Relaxed structures from a DFT study of B on Si's site at the C core of the basal 90° Shockley partial in SiC (P63mc)

They can include metastable forms and reference structures, such as a clean host or a free molecule. Learned potentials proposed many of the starting structures, and made any amorphous part.

The defect in the dipole's cell (BC448Si447, net moment 1 μB), relaxed in r2SCAN:
896
Lattice="19.5527 -20.1928 -1.5565 17.7566 20.1928 1.5522 0 0 12.3107" pbc="T T T"
C 8.893 -5.509 -0.055
C 17.578 -17.965 -0.013
Si 19.368 -17.342 -0.01
C 19.453 -15.448 -0.011
Si 15.938 -14.796 -0.01
Si 21.241 -14.822 -0.013
C 15.97 -12.906 -0.01
C 21.282 -12.92 -0.014
Si 14.205 -12.277 -0.01
Si 19.511 -12.287 -0.012
Si 24.852 -12.308 -0.022
C 14.205 -10.404 -0.01
C 19.52 -10.395 -0.011
C 24.865 -10.397 -0.015
Si 12.429 -9.795 -0.009
Si 17.741 -9.766 -0.009
Si 23.083 -9.754 -0.012
Si 28.433 -9.76 -0.017
C 12.413 -7.923 -0.012
C 17.719 -7.873 -0.008
C 23.075 -7.844 -0.009
C 28.443 -7.831 -0.009
Si 8.884 -7.358 -0.029
Si 14.17 -7.285 -0.008
Si 19.488 -7.241 -0.008
Si 24.858 -7.197 -0.008
Si 30.236 -7.205 -0.017
C 14.129 -5.408 -0.005
C 19.434 -5.351 -0.007
C 24.828 -5.285 -0.003
C 30.262 -5.288 -0.02
Si 10.647 -4.893 -0.013
Si 5.418 -4.811 -0.02
Si 15.872 -4.749 -0.005
Si 21.199 -4.706 -0.008
Si 32.084 -4.69 -0.01
Si 26.618 -4.618 0.032
C 10.657 -3.064 -0.003
C 5.521 -2.925 -0.037
C 15.765 -2.858 -0.001
C 21.082 -2.811 -0.01
C 32.166 -2.784 -0.015
Si 13.976 -2.258 -0.001
Si 3.811 -2.239 0.002
Si 19.261 -2.198 -0.005
Si 24.639 -2.116 0.013
Si 30.376 -2.108 -0.028
C 13.779 -0.37 0.023
C 19.051 -0.313 -0.003
C 36.011 -0.304 -0.005
C 26.563 -2.684 0.093
C 4.06 -0.346 0.066
Si 5.938 0.239 0.109
Si 11.984 0.22 0.06
Si 27.167 0.536 0.373
Si 9.397 0.199 1.182
C 8.08 -3.026 1.353
Si 25.076 0.534 1.405
C 8.964 2.093 1.403
C 20.23 -17.98 1.531
Si 22.038 -17.361 1.532
C 22.118 -15.465 1.526
C 16.805 -15.433 1.528
Si 18.583 -14.808 1.527
Si 23.918 -14.849 1.517
C 13.325 -12.884 1.53
C 18.622 -12.912 1.527
C 23.952 -12.937 1.519
Si 16.856 -12.282 1.528
Si 22.177 -12.294 1.524
C 11.548 -10.413 1.531
C 16.859 -10.399 1.528
C 22.19 -10.393 1.527
C 27.54 -10.408 1.521
Si 9.772 -9.809 1.529
Si 15.084 -9.778 1.53
Si 20.407 -9.761 1.529
Si 25.76 -9.753 1.524
C 9.764 -7.943 1.519
C 15.062 -7.895 1.529
C 20.39 -7.861 1.531
C 25.762 -7.831 1.529
Si 11.53 -7.328 1.532
Si 16.823 -7.257 1.531
Si 22.166 -7.225 1.53
Si 27.549 -7.187 1.534
C 6.261 -5.455 1.52
C 11.509 -5.468 1.536
C 16.77 -5.372 1.534
C 22.117 -5.33 1.532
C 27.557 -5.267 1.547
Si 8.033 -4.875 1.462
Si 13.241 -4.789 1.533
Si 18.524 -4.726 1.533
Si 23.89 -4.675 1.534
Si 29.386 -4.656 1.533
C 2.906 -2.87 1.538
C 13.165 -2.898 1.543
C 18.407 -2.833 1.534
C 23.772 -2.781 1.537
C 29.455 -2.759 1.534
Si 6.382 -2.358 1.52
Si 11.393 -2.314 1.526
Si 16.603 -2.218 1.54
Si 21.934 -2.175 1.534
Si 33.121 -2.174 1.528
C 1.348 -0.317 1.549
C 21.689 -0.293 1.531
C 33.361 -0.281 1.501
Si 19.889 0.328 1.541
Si 35.161 0.336 1.525
Si 29.926 0.393 1.525
C 3.352 2.194 1.547
C 14.378 2.176 1.547
C 19.722 2.22 1.542
Si 5.181 2.796 1.537
Si 10.749 2.753 1.508
Si 16.15 2.82 1.545
Si 21.466 2.865 1.541
Si 31.857 2.893 1.545
C 5.247 4.698 1.531
C 10.686 4.657 1.527
C 16.065 4.712 1.542
C 21.394 4.749 1.546
C 31.92 4.778 1.545
Si 7.055 5.307 1.503
Si 12.467 5.314 1.537
Si 17.836 5.355 1.543
C 7.077 7.23 1.524
C 12.443 7.226 1.54
C 17.798 7.251 1.544
C 28.425 7.32 1.546
Si 10.654 7.854 1.536
Si 16.012 7.87 1.543
Si 21.341 7.888 1.546
C 10.658 9.773 1.541
C 16.008 9.765 1.544
C 21.33 9.766 1.545
C 26.643 9.773 1.544
Si 14.23 10.402 1.544
Si 19.559 10.397 1.545
Si 24.868 10.382 1.544
C 24.867 12.249 1.539
C 14.254 12.309 1.547
C 19.575 12.288 1.546
Si 16.043 12.93 1.547
Si 21.351 12.9 1.545
C 21.397 14.783 1.545
Si 27.661 -2.093 1.609
C 11.147 -0.425 1.582
C 16.387 -0.332 1.557
Si 3.155 0.302 1.563
Si 14.565 0.282 1.579
C 30.082 2.287 1.56
C 24.908 2.386 1.553
Si 26.66 2.99 1.604
C 26.663 4.845 1.576
Si 23.145 5.403 1.553
Si 28.425 5.456 1.55
C 23.118 7.282 1.55
Si 26.65 7.913 1.552
C 16.1 14.824 1.55
Si 17.897 15.45 1.551
C 18.01 17.346 1.557
Si 16.261 17.994 1.554
C 6.745 -0.522 1.75
C 28.155 -0.24 1.739
C 8.274 -0.526 2.464
Si 8.811 -2.356 2.913
C 8.878 -5.473 3.031
Si 24.68 -2.12 3.045
C 24.407 -0.237 3.002
C 30.82 -0.25 3.016
Si 7.939 2.72 2.962
C 7.953 4.643 3.021
C 17.574 -17.965 3.065
Si 19.365 -17.341 3.068
C 19.451 -15.448 3.066
Si 15.948 -14.783 3.068
Si 21.24 -14.821 3.064
C 15.976 -12.898 3.068
C 21.281 -12.919 3.063
Si 14.207 -12.278 3.07
Si 19.51 -12.287 3.066
Si 24.854 -12.31 3.056
C 14.206 -10.406 3.069
C 19.519 -10.395 3.068
C 24.866 -10.397 3.063
Si 12.431 -9.797 3.068
Si 17.741 -9.767 3.068
Si 23.084 -9.755 3.065
Si 28.433 -9.759 3.063
C 12.417 -7.929 3.065
C 17.718 -7.874 3.07
C 23.076 -7.844 3.068
C 28.443 -7.83 3.074
Si 8.882 -7.336 3.053
Si 14.172 -7.285 3.067
Si 19.487 -7.241 3.07
Si 24.858 -7.199 3.068
Si 30.236 -7.205 3.076
C 14.132 -5.408 3.068
C 19.432 -5.352 3.072
C 24.831 -5.288 3.07
C 30.264 -5.289 3.085
Si 5.417 -4.815 3.07
Si 10.619 -4.831 3.055
Si 15.872 -4.747 3.073
Si 21.197 -4.708 3.071
Si 32.09 -4.697 3.075
Si 26.621 -4.62 3.076
C 5.511 -2.937 3.077
C 10.576 -2.938 3.059
C 15.767 -2.854 3.079
C 21.075 -2.816 3.072
C 32.185 -2.802 3.079
C 26.571 -2.688 3.079
Si 3.798 -2.247 3.082
Si 13.976 -2.25 3.086
Si 19.257 -2.199 3.075
Si 30.414 -2.112 3.071
C 13.695 -0.368 3.136
C 3.974 -0.348 3.107
C 19.041 -0.316 3.073
C 36.002 -0.302 3.074
Si 5.766 0.243 3.138
Si 0.504 0.321 3.091
Si 17.241 0.31 3.086
Si 22.55 0.36 3.05
Si 32.563 0.36 3.053
C 6.066 2.133 3.061
C 11.658 2.118 3.081
C 17.067 2.203 3.081
C 22.352 2.247 3.082
C 32.709 2.254 3.077
Si 13.45 2.78 3.087
Si 18.822 2.843 3.079
Si 24.068 2.929 3.103
Si 34.484 2.87 3.077
Si 29.275 2.997 3.095
C 13.375 4.68 3.079
C 18.739 4.73 3.081
C 24.029 4.8 3.103
C 29.299 4.849 3.085
Si 9.758 5.278 3.061
Si 15.155 5.334 3.082
Si 20.498 5.374 3.084
Si 25.781 5.444 3.11
Si 31.069 5.435 3.083
C 9.758 7.208 3.073
C 15.121 7.238 3.082
C 20.462 7.263 3.085
C 25.769 7.31 3.095
Si 7.978 7.864 3.067
Si 13.333 7.86 3.081
Si 18.683 7.879 3.083
Si 23.993 7.904 3.089
Si 29.309 7.917 3.085
C 13.333 9.767 3.083
C 18.673 9.766 3.084
C 23.984 9.77 3.084
Si 11.554 10.419 3.081
Si 16.9 10.4 3.083
Si 22.212 10.391 3.084
C 11.57 12.344 3.085
C 16.922 12.298 3.086
C 22.219 12.272 3.083
Si 18.704 12.919 3.086
Si 23.992 12.869 3.078
Si 13.369 12.951 3.085
C 18.76 14.809 3.088
C 13.415 14.851 3.086
Si 20.547 15.429 3.086
Si 15.226 15.467 3.089
C 15.333 17.365 3.09
Si 18.923 17.979 3.093
Si 11.818 0.217 3.178
C 27.525 2.376 3.15
Si 27.875 0.563 3.445
Si 8.336 0.217 4.28
C 8.069 -2.995 4.536
Si 29.969 0.539 4.474
C 8.791 2.084 4.495
C 20.229 -17.978 4.605
Si 22.034 -17.357 4.607
C 22.117 -15.462 4.601
C 16.803 -15.435 4.606
Si 18.583 -14.81 4.606
Si 23.917 -14.846 4.593
C 13.321 -12.89 4.609
C 18.622 -12.913 4.606
C 23.952 -12.935 4.595
Si 16.856 -12.282 4.608
Si 22.177 -12.294 4.601
C 11.547 -10.411 4.607
C 16.859 -10.398 4.608
C 22.19 -10.393 4.604
C 27.539 -10.408 4.599
Si 9.771 -9.805 4.605
Si 15.083 -9.776 4.608
Si 20.408 -9.76 4.606
Si 25.76 -9.752 4.602
C 9.763 -7.938 4.594
C 15.061 -7.892 4.608
C 20.392 -7.859 4.608
C 25.761 -7.829 4.608
Si 11.528 -7.324 4.595
Si 16.822 -7.256 4.609
Si 22.169 -7.222 4.608
Si 27.545 -7.178 4.613
C 6.262 -5.455 4.606
C 11.507 -5.46 4.588
C 16.769 -5.371 4.612
C 22.124 -5.324 4.609
C 27.535 -5.243 4.626
Si 8.024 -4.857 4.571
Si 13.247 -4.799 4.607
Si 18.523 -4.726 4.612
Si 23.902 -4.668 4.607
Si 29.34 -4.605 4.61
C 2.911 -2.863 4.629
C 13.18 -2.92 4.615
C 18.405 -2.834 4.615
C 23.807 -2.766 4.6
C 29.338 -2.631 4.606
Si 11.415 -2.366 4.627
Si 6.388 -2.291 4.62
Si 16.603 -2.218 4.62
Si 21.946 -2.173 4.604
Si 33.131 -2.175 4.609
C 1.358 -0.317 4.638
C 16.399 -0.332 4.625
C 21.689 -0.293 4.581
C 33.362 -0.283 4.607
Si 14.588 0.284 4.641
Si 19.888 0.327 4.602
Si 35.16 0.337 4.617
Si 25.116 0.386 4.601
C 3.365 2.191 4.63
C 14.394 2.178 4.622
C 19.717 2.22 4.617
C 24.956 2.284 4.634
C 30.14 2.389 4.623
Si 10.68 2.683 4.595
Si 5.198 2.788 4.62
Si 16.158 2.823 4.62
Si 21.459 2.865 4.618
Si 31.89 2.935 4.619
C 10.653 4.619 4.608
C 5.253 4.692 4.61
C 16.07 4.713 4.619
C 21.391 4.751 4.622
C 31.939 4.808 4.62
Si 7.061 5.298 4.582
Si 12.451 5.295 4.615
Si 17.838 5.356 4.621
Si 23.139 5.416 4.629
Si 28.424 5.446 4.633
C 7.079 7.224 4.601
C 12.435 7.215 4.617
C 17.799 7.252 4.622
C 23.114 7.291 4.627
C 28.424 7.314 4.626
Si 10.652 7.855 4.613
Si 16.014 7.87 4.62
Si 21.339 7.891 4.624
Si 26.65 7.914 4.63
C 10.658 9.773 4.618
C 16.008 9.766 4.622
C 21.328 9.769 4.623
C 26.643 9.775 4.622
Si 14.231 10.405 4.621
Si 19.558 10.398 4.623
Si 24.869 10.386 4.622
C 14.254 12.312 4.623
C 19.575 12.288 4.624
C 24.868 12.258 4.617
Si 16.044 12.931 4.624
Si 21.35 12.9 4.623
C 16.101 14.826 4.627
C 21.396 14.781 4.625
Si 17.899 15.452 4.628
C 18.016 17.35 4.634
Si 16.261 17.994 4.631
Si 27.379 -2.065 4.675
C 6.592 -0.395 4.684
Si 3.172 0.299 4.66
Si 26.667 2.972 4.677
C 26.661 4.832 4.651
C 11.032 -0.536 4.825
C 26.892 -0.233 4.8
C 9.498 -0.546 5.486
Si 8.991 -2.375 6.031
C 17.578 -17.966 6.141
Si 19.369 -17.342 6.145
C 19.454 -15.449 6.144
Si 15.938 -14.796 6.145
Si 21.242 -14.822 6.142
C 15.969 -12.906 6.145
C 21.283 -12.92 6.141
Si 14.205 -12.277 6.146
Si 19.511 -12.287 6.143
Si 24.852 -12.308 6.134
C 14.204 -10.404 6.145
C 19.52 -10.395 6.145
C 24.865 -10.396 6.14
Si 12.429 -9.794 6.144
Si 17.742 -9.766 6.146
Si 23.083 -9.754 6.143
Si 28.433 -9.76 6.139
C 12.412 -7.921 6.14
C 17.719 -7.873 6.147
C 23.075 -7.844 6.146
C 28.443 -7.831 6.146
Si 8.881 -7.344 6.133
Si 14.17 -7.284 6.147
Si 19.488 -7.241 6.147
Si 24.857 -7.197 6.147
Si 30.236 -7.205 6.139
C 8.887 -5.485 6.114
C 19.434 -5.351 6.149
C 30.262 -5.288 6.135
Si 10.648 -4.887 6.142
Si 5.425 -4.799 6.146
Si 21.199 -4.706 6.148
Si 32.084 -4.689 6.145
C 10.661 -3.059 6.148
C 21.082 -2.811 6.145
C 32.166 -2.784 6.139
Si 30.376 -2.108 6.127
C 24.23 -0.261 6.105
C 36.011 -0.304 6.149
C 30.643 -0.217 6.08
Si 22.486 0.35 6.13
Si 32.497 0.37 6.125
C 11.685 2.115 6.141
Si 7.946 2.73 6.08
C 7.955 4.65 6.121
Si 9.758 5.284 6.142
Si 7.977 7.864 6.144
C 14.127 -5.407 6.151
C 24.828 -5.285 6.153
Si 15.871 -4.749 6.152
Si 26.618 -4.618 6.187
C 5.537 -2.91 6.171
C 15.762 -2.858 6.162
C 26.563 -2.684 6.248
Si 13.972 -2.259 6.169
Si 3.815 -2.236 6.178
Si 19.261 -2.198 6.151
Si 24.639 -2.116 6.168
C 13.778 -0.37 6.187
C 4.04 -0.341 6.218
C 19.051 -0.313 6.153
Si 11.987 0.218 6.228
Si 0.497 0.323 6.165
Si 17.237 0.31 6.166
C 6.09 2.149 6.177
C 17.065 2.203 6.162
C 22.343 2.246 6.153
C 32.698 2.255 6.156
C 27.513 2.353 6.229
Si 13.462 2.791 6.152
Si 18.822 2.841 6.159
Si 24.063 2.933 6.156
Si 29.267 2.945 6.177
Si 34.48 2.867 6.158
C 13.38 4.686 6.154
C 18.739 4.729 6.16
C 24.026 4.802 6.161
C 29.292 4.818 6.17
Si 15.158 5.337 6.156
Si 20.499 5.373 6.162
Si 25.781 5.442 6.183
Si 31.062 5.424 6.161
C 9.758 7.212 6.15
C 15.123 7.24 6.158
C 20.463 7.263 6.163
C 25.768 7.309 6.17
Si 13.334 7.86 6.155
Si 18.683 7.879 6.162
Si 23.993 7.904 6.166
Si 29.308 7.919 6.162
C 13.335 9.766 6.158
C 18.674 9.767 6.162
C 23.984 9.772 6.161
Si 11.556 10.415 6.158
Si 16.9 10.4 6.161
Si 22.212 10.393 6.162
C 11.576 12.332 6.163
C 16.922 12.299 6.164
C 22.22 12.273 6.162
Si 13.372 12.949 6.164
Si 18.704 12.921 6.164
Si 23.993 12.871 6.158
C 13.421 14.848 6.168
C 18.762 14.811 6.167
Si 20.55 15.433 6.168
Si 15.229 15.466 6.167
C 15.34 17.364 6.169
Si 18.926 17.98 6.178
Si 5.891 0.256 6.256
Si 27.168 0.536 6.528
Si 9.416 0.217 7.286
Si 25.076 0.534 7.56
C 8.973 2.12 7.555
C 20.229 -17.98 7.688
Si 22.037 -17.36 7.69
C 22.118 -15.464 7.683
C 16.805 -15.433 7.683
Si 18.583 -14.808 7.682
Si 23.918 -14.848 7.675
C 13.325 -12.885 7.685
C 18.622 -12.912 7.682
C 23.952 -12.936 7.675
Si 16.856 -12.282 7.683
Si 22.177 -12.294 7.68
C 11.549 -10.415 7.685
C 16.859 -10.399 7.684
C 22.19 -10.393 7.682
C 27.54 -10.407 7.677
Si 9.773 -9.813 7.681
Si 15.084 -9.778 7.685
Si 20.407 -9.761 7.684
Si 25.76 -9.753 7.68
C 9.766 -7.95 7.67
C 15.062 -7.895 7.684
C 20.39 -7.861 7.686
C 25.762 -7.831 7.685
Si 11.531 -7.334 7.684
Si 16.823 -7.257 7.686
Si 22.166 -7.225 7.685
Si 27.549 -7.187 7.69
C 11.511 -5.475 7.687
C 6.273 -5.44 7.682
C 16.77 -5.372 7.689
C 22.117 -5.33 7.687
C 27.557 -5.267 7.703
Si 8.048 -4.853 7.651
Si 13.238 -4.789 7.691
Si 18.524 -4.726 7.688
Si 23.891 -4.675 7.69
Si 29.386 -4.656 7.689
C 8.174 -2.95 7.705
C 2.897 -2.867 7.699
C 13.139 -2.899 7.71
C 18.407 -2.833 7.691
C 23.773 -2.781 7.692
C 29.455 -2.759 7.689
Si 6.435 -2.335 7.733
Si 11.347 -2.331 7.707
Si 16.604 -2.217 7.699
Si 21.935 -2.175 7.689
Si 33.12 -2.174 7.683
C 1.341 -0.315 7.705
C 16.388 -0.332 7.714
C 21.689 -0.293 7.686
C 33.361 -0.281 7.656
Si 3.143 0.306 7.719
Si 14.566 0.283 7.739
Si 19.89 0.328 7.696
Si 35.162 0.336 7.679
Si 29.926 0.393 7.68
C 3.348 2.197 7.703
C 14.38 2.177 7.704
C 19.722 2.221 7.697
C 30.082 2.287 7.715
C 24.909 2.386 7.708
Si 5.175 2.803 7.696
Si 10.757 2.764 7.668
Si 16.151 2.821 7.7
Si 21.466 2.865 7.696
Si 31.857 2.893 7.7
C 5.245 4.702 7.687
C 10.689 4.665 7.684
C 16.066 4.712 7.697
C 21.394 4.75 7.702
C 26.663 4.845 7.731
C 31.92 4.778 7.699
Si 7.054 5.311 7.661
Si 12.47 5.318 7.693
Si 17.836 5.355 7.698
Si 23.145 5.404 7.708
Si 28.424 5.456 7.705
C 7.076 7.232 7.68
C 12.444 7.228 7.695
C 17.798 7.251 7.699
C 23.118 7.283 7.705
C 28.424 7.32 7.7
Si 10.654 7.855 7.692
Si 16.013 7.87 7.698
Si 21.341 7.889 7.702
Si 26.649 7.914 7.706
C 10.658 9.773 7.696
C 16.008 9.765 7.7
C 21.331 9.768 7.701
C 26.643 9.775 7.697
Si 14.23 10.403 7.699
Si 19.56 10.399 7.701
Si 24.868 10.385 7.7
C 14.254 12.309 7.702
C 19.578 12.291 7.702
C 24.868 12.255 7.696
Si 16.044 12.93 7.703
Si 21.354 12.905 7.701
C 16.101 14.825 7.706
C 21.402 14.789 7.704
Si 17.898 15.451 7.706
C 18.011 17.347 7.711
Si 16.261 17.994 7.708
Si 27.661 -2.093 7.764
C 11.127 -0.435 7.751
Si 26.66 2.99 7.759
C 6.694 -0.454 7.889
C 28.155 -0.24 7.894
C 8.108 -0.269 8.464
B 8.911 -2.79 9.148
Si 7.935 2.718 9.122
C 17.573 -17.965 9.221
Si 19.365 -17.341 9.224
C 19.451 -15.448 9.222
Si 15.949 -14.783 9.223
Si 21.239 -14.821 9.22
C 15.977 -12.899 9.223
C 21.281 -12.919 9.219
Si 14.208 -12.28 9.225
Si 19.51 -12.287 9.221
Si 24.854 -12.31 9.212
C 14.207 -10.407 9.224
C 19.519 -10.396 9.223
C 24.866 -10.398 9.218
Si 12.432 -9.8 9.223
Si 17.741 -9.767 9.224
Si 23.084 -9.755 9.221
Si 28.433 -9.759 9.219
C 12.418 -7.933 9.219
C 17.718 -7.875 9.225
C 23.076 -7.844 9.224
C 28.443 -7.83 9.229
Si 8.885 -7.361 9.207
Si 14.173 -7.287 9.222
Si 19.487 -7.242 9.225
Si 24.858 -7.199 9.224
Si 30.236 -7.205 9.231
C 8.889 -5.514 9.188
C 14.132 -5.411 9.223
C 19.432 -5.352 9.227
C 24.831 -5.289 9.225
C 30.264 -5.289 9.24
Si 10.626 -4.865 9.215
Si 5.415 -4.809 9.224
Si 15.871 -4.748 9.228
Si 21.197 -4.708 9.226
Si 32.09 -4.697 9.23
Si 26.621 -4.62 9.232
C 10.489 -2.975 9.223
C 5.499 -2.929 9.229
C 15.762 -2.854 9.234
C 21.076 -2.816 9.227
C 32.185 -2.802 9.235
C 26.571 -2.688 9.235
Si 13.968 -2.25 9.241
Si 3.788 -2.243 9.239
Si 19.259 -2.199 9.23
Si 24.68 -2.12 9.201
Si 30.414 -2.112 9.226
C 19.042 -0.315 9.228
C 36 -0.302 9.231
C 24.407 -0.237 9.157
C 30.82 -0.25 9.171
Si 0.502 0.322 9.249
Si 17.243 0.311 9.241
Si 22.551 0.36 9.205
Si 32.564 0.36 9.208
C 6.055 2.143 9.222
C 11.66 2.117 9.236
C 17.068 2.204 9.237
C 22.352 2.247 9.238
C 32.71 2.254 9.233
Si 13.451 2.78 9.243
Si 18.822 2.843 9.234
Si 34.484 2.87 9.232
Si 29.275 2.997 9.25
C 7.951 4.643 9.178
C 13.376 4.68 9.234
C 18.739 4.731 9.237
C 29.299 4.849 9.24
Si 9.757 5.28 9.218
Si 15.156 5.335 9.237
Si 20.499 5.374 9.239
Si 31.069 5.434 9.238
C 9.757 7.209 9.229
C 15.122 7.239 9.237
C 20.463 7.263 9.24
C 25.769 7.31 9.249
Si 7.977 7.865 9.223
Si 13.333 7.861 9.237
Si 18.683 7.879 9.238
Si 23.993 7.903 9.243
Si 29.31 7.915 9.24
C 13.333 9.768 9.238
C 18.674 9.767 9.239
C 23.984 9.769 9.238
Si 11.554 10.42 9.236
Si 16.9 10.4 9.239
Si 22.214 10.394 9.239
C 11.57 12.344 9.24
C 16.922 12.299 9.241
C 22.224 12.277 9.239
Si 18.704 12.92 9.241
Si 23.999 12.876 9.236
Si 13.369 12.951 9.24
C 18.76 14.81 9.244
C 13.415 14.852 9.241
Si 20.545 15.432 9.243
Si 15.226 15.467 9.243
C 15.332 17.366 9.244
C 13.691 -0.367 9.292
C 3.952 -0.345 9.267
Si 11.808 0.213 9.339
Si 5.728 0.257 9.307
C 27.525 2.375 9.305
Si 24.068 2.929 9.258
C 24.028 4.8 9.258
Si 25.781 5.443 9.265
Si 18.917 17.981 9.25
Si 27.875 0.563 9.6
Si 8.322 0.186 10.398
C 8.127 -3.013 10.554
Si 29.969 0.539 10.629
C 8.794 2.069 10.643
Si 23.917 -14.846 10.75
C 9.768 -7.955 10.748
C 11.512 -5.473 10.748
Si 8.031 -4.882 10.713
Si 6.424 -2.309 10.728
C 21.69 -0.293 10.736
Si 10.678 2.68 10.747
Si 7.062 5.296 10.739
C 20.228 -17.978 10.762
Si 22.034 -17.357 10.765
C 22.117 -15.462 10.757
C 16.803 -15.435 10.762
Si 18.582 -14.81 10.762
C 13.322 -12.892 10.764
C 18.622 -12.913 10.761
C 23.952 -12.935 10.751
Si 16.856 -12.282 10.763
Si 22.177 -12.293 10.757
C 11.551 -10.415 10.763
C 16.859 -10.398 10.764
C 22.19 -10.393 10.76
C 27.539 -10.409 10.754
Si 9.774 -9.816 10.76
Si 15.084 -9.777 10.763
Si 20.408 -9.76 10.761
Si 25.76 -9.753 10.758
C 15.061 -7.893 10.763
C 20.392 -7.859 10.763
C 25.761 -7.829 10.763
Si 11.531 -7.334 10.752
Si 16.822 -7.257 10.764
Si 22.169 -7.222 10.763
Si 27.545 -7.178 10.768
C 6.264 -5.461 10.754
C 16.769 -5.372 10.766
C 22.124 -5.325 10.764
C 27.535 -5.243 10.781
Si 13.247 -4.803 10.761
Si 18.523 -4.726 10.766
Si 23.902 -4.668 10.763
Si 29.34 -4.605 10.765
C 2.897 -2.864 10.778
C 13.164 -2.923 10.762
C 18.406 -2.834 10.769
C 23.807 -2.766 10.755
C 29.338 -2.631 10.762
Si 11.386 -2.384 10.77
Si 16.605 -2.218 10.772
Si 21.946 -2.173 10.759
Si 33.131 -2.175 10.765
Si 27.379 -2.065 10.83
C 6.592 -0.412 10.822
C 1.355 -0.316 10.798
C 16.4 -0.332 10.778
C 33.361 -0.283 10.763
Si 3.171 0.3 10.825
Si 14.589 0.285 10.792
Si 19.888 0.328 10.758
Si 35.159 0.337 10.773
Si 25.116 0.386 10.756
C 3.363 2.191 10.789
C 14.395 2.179 10.776
C 19.717 2.22 10.772
C 24.956 2.284 10.789
C 30.14 2.389 10.778
Si 5.196 2.789 10.781
Si 16.159 2.824 10.775
Si 21.46 2.865 10.774
Si 31.891 2.935 10.774
Si 26.667 2.971 10.833
C 10.652 4.617 10.762
C 5.253 4.693 10.769
C 16.07 4.714 10.775
C 21.391 4.751 10.778
C 26.661 4.832 10.807
C 31.94 4.807 10.775
Si 12.45 5.294 10.77
Si 17.839 5.357 10.776
Si 23.139 5.416 10.784
Si 28.425 5.445 10.789
C 7.079 7.224 10.757
C 12.435 7.215 10.772
C 17.799 7.252 10.777
C 23.114 7.29 10.782
C 28.425 7.313 10.781
Si 10.652 7.855 10.768
Si 16.014 7.87 10.776
Si 21.339 7.891 10.779
Si 26.651 7.911 10.785
C 10.658 9.773 10.773
C 16.008 9.766 10.777
C 21.329 9.769 10.777
C 26.644 9.771 10.775
Si 14.231 10.405 10.776
Si 19.559 10.398 10.778
Si 24.868 10.38 10.776
C 24.868 12.249 10.772
C 14.254 12.312 10.779
C 19.575 12.289 10.779
Si 16.043 12.931 10.78
Si 21.351 12.902 10.779
C 16.1 14.826 10.782
C 21.396 14.783 10.78
Si 17.896 15.452 10.783
C 18.009 17.35 10.789
Si 16.257 17.995 10.786
C 11.019 -0.546 10.978
C 26.892 -0.233 10.956
C 9.477 -0.563 11.634
Si 8.985 -2.399 12.088
C 30.642 -0.217 12.236
Si 7.952 2.716 12.234
C 24.23 -0.261 12.26
Si 0.497 0.323 12.324
Si 17.237 0.31 12.32
Si 22.486 0.35 12.286
Si 32.496 0.37 12.281
C 6.098 2.137 12.33
C 11.685 2.115 12.29
C 17.065 2.203 12.317
C 22.343 2.246 12.308
C 32.697 2.255 12.312
Si 13.461 2.791 12.305
Si 18.822 2.84 12.314
Si 24.063 2.933 12.312
Si 29.267 2.945 12.333
Si 34.48 2.867 12.314
C 7.957 4.642 12.274
C 13.379 4.686 12.309
C 18.739 4.729 12.315
C 24.026 4.802 12.316
C 29.292 4.818 12.326
Si 9.757 5.281 12.296
Si 15.158 5.337 12.311
Si 20.499 5.373 12.317
Si 25.781 5.441 12.339
Si 31.062 5.423 12.317
C 9.758 7.21 12.305
C 15.123 7.239 12.313
C 20.463 7.262 12.318
C 25.768 7.308 12.326
Si 7.977 7.864 12.3
Si 13.334 7.859 12.31
Si 18.683 7.879 12.317
Si 23.993 7.902 12.321
Si 29.31 7.916 12.318
C 13.334 9.765 12.313
C 18.673 9.766 12.317
C 23.984 9.768 12.316
Si 11.556 10.414 12.313
Si 16.9 10.4 12.316
Si 22.212 10.391 12.317
C 11.576 12.332 12.318
C 16.921 12.298 12.318
C 22.22 12.271 12.316
Si 13.371 12.948 12.32
Si 18.703 12.92 12.319
Si 23.994 12.865 12.311
C 13.42 14.848 12.324
C 18.758 14.81 12.321
Si 20.544 15.432 12.321
Si 15.229 15.466 12.323
C 15.339 17.364 12.326
Si 18.918 17.981 12.332
C 27.513 2.353 12.384
